Relaxed structures: In0.0625Al0.9375As/In0.1875Al0.375Ga0.4375As0.8125Sb0.1875 on In0.75Al0.25P(001)

Each layer is strained to the substrate's lattice, and an alloy is one quasirandom cell.

Bulk In0.1875Al0.375Ga0.4375As0.8125Sb0.1875, strained in its (001) plane (6 Al, 13 As, 7 Ga, 3 In and 3 Sb atoms), relaxed in r2SCAN+rVV10:
32
Lattice="8.1741 0 0 0 8.1741 0 0 0 11.7426" pbc="T T T"
Al 3.984 0.004 0.644
Ga 0.08 0.002 0.674
Ga 0.003 4.085 0.778
In 4.085 4.086 0.792
As 2.031 0 2.179
Sb 6.135 0 2.178
As 1.931 4.088 2.26
As 6.241 4.094 2.257
Al 1.996 2.052 3.612
Al 1.992 6.123 3.615
Ga 6.188 2.133 3.686
Al 6.184 6.035 3.712
As 4.074 2.113 4.928
As 4.066 6.061 4.931
As 0.02 2.09 5.133
As 0.022 6.083 5.14
Al 0 0.003 6.43
In 4.085 0.004 6.424
In 4.076 4.084 6.643
Ga 0.012 4.082 6.656
Sb 6.22 0.002 8.129
Sb 1.95 8.172 8.13
As 1.953 4.09 8.162
As 6.218 4.087 8.173
Ga 2 2.132 9.614
Ga 6.174 2.114 9.645
Al 2.009 6.031 9.633
Ga 6.18 6.062 9.643
As 4.068 2.008 10.958
As 4.078 6.17 10.96
As 0.018 2.086 11.079
As 0.019 6.086 11.082

A superlattice of the two layers (32 Al, 44 As, 10 Ga, 6 In and 4 Sb atoms), relaxed in r2SCAN:
96
Lattice="8.1741 0 0 0 8.1741 0 0 0 34.4211" pbc="T T T"
Al 4.087 0 0.642
In 0.001 0 0.67
Al 0.026 4.085 0.655
Al 4.066 4.085 0.656
As 6.132 4.086 2.038
As 2.15 0 2.145
As 2.047 4.084 2.081
As 6.026 8.173 2.139
Al 2.062 2.054 3.493
Al 6.115 2.062 3.476
Al 2.062 6.118 3.491
Al 6.115 6.11 3.476
As 8.171 2.042 4.86
As 4.092 2.053 4.889
As 4.092 6.12 4.888
As 8.172 6.132 4.86
Al 4.09 0 6.271
Al 8.172 0 6.265
Al 0 4.087 6.258
Al 4.088 4.087 6.264
As 2.055 4.088 7.641
As 6.12 4.088 7.641
As 2.043 0 7.669
As 6.132 0 7.669
Al 2.06 2.061 9.047
Al 6.113 2.06 9.043
Al 2.06 6.114 9.047
Al 6.113 6.116 9.043
As 8.17 2.15 10.381
As 8.17 6.027 10.381
As 4.09 2.045 10.474
As 4.09 6.132 10.474
Al 4.086 0.002 11.881
In 8.171 0.002 11.853
Al 4.094 4.089 11.878
Al 8.162 4.089 11.879
As 2.043 4.09 13.262
As 6.126 4.089 13.308
As 2.124 0.003 13.35
As 6.045 0.002 13.358
Al 6.121 2.045 14.722
Al 2.046 2.069 14.683
Al 2.046 6.112 14.685
Al 6.121 6.134 14.722
As 4.063 1.988 16.076
As 0.016 2.057 16.09
As 0.016 6.123 16.091
As 4.064 6.194 16.077
Ga 0.081 0.004 17.483
Al 3.975 0.005 17.514
Ga 0.006 4.088 17.523
In 4.078 4.09 17.622
As 2.013 0.002 19.016
As 6.26 4.097 19.047
Sb 6.147 8.171 19.009
As 1.907 4.089 19.057
Al 1.986 2.061 20.43
Al 1.983 6.117 20.433
Ga 6.195 2.141 20.497
Al 6.191 6.026 20.526
As 4.074 2.119 21.74
As 4.067 6.055 21.742
As 0.018 2.094 21.956
As 0.021 6.079 21.964
Al 0 0.003 23.247
In 4.084 0.003 23.239
Ga 0.012 4.082 23.481
In 4.075 4.084 23.466
Sb 6.225 0.001 24.949
As 1.95 4.09 24.989
As 6.221 4.086 24.998
Sb 1.945 8.171 24.953
Ga 1.994 2.132 26.444
Ga 6.184 2.113 26.471
Al 2 6.031 26.462
Ga 6.188 6.061 26.469
As 4.071 2.004 27.767
As 4.079 6.171 27.767
As 0.02 2.091 27.933
As 0.019 6.08 27.936
Al 3.99 0.002 29.189
Ga 0.082 0.001 29.274
In 4.089 4.085 29.333
Ga 0.005 4.083 29.405
As 2.065 8.173 30.745
Sb 6.11 8.171 30.751
As 1.982 4.086 30.853
As 6.197 4.089 30.857
Al 2.055 2.034 32.195
Al 2.054 6.137 32.196
Ga 6.129 2.113 32.28
Al 6.129 6.046 32.3
As 0.029 2.13 33.6
As 0.031 6.04 33.601
As 4.067 2.052 33.662
As 4.065 6.12 33.663
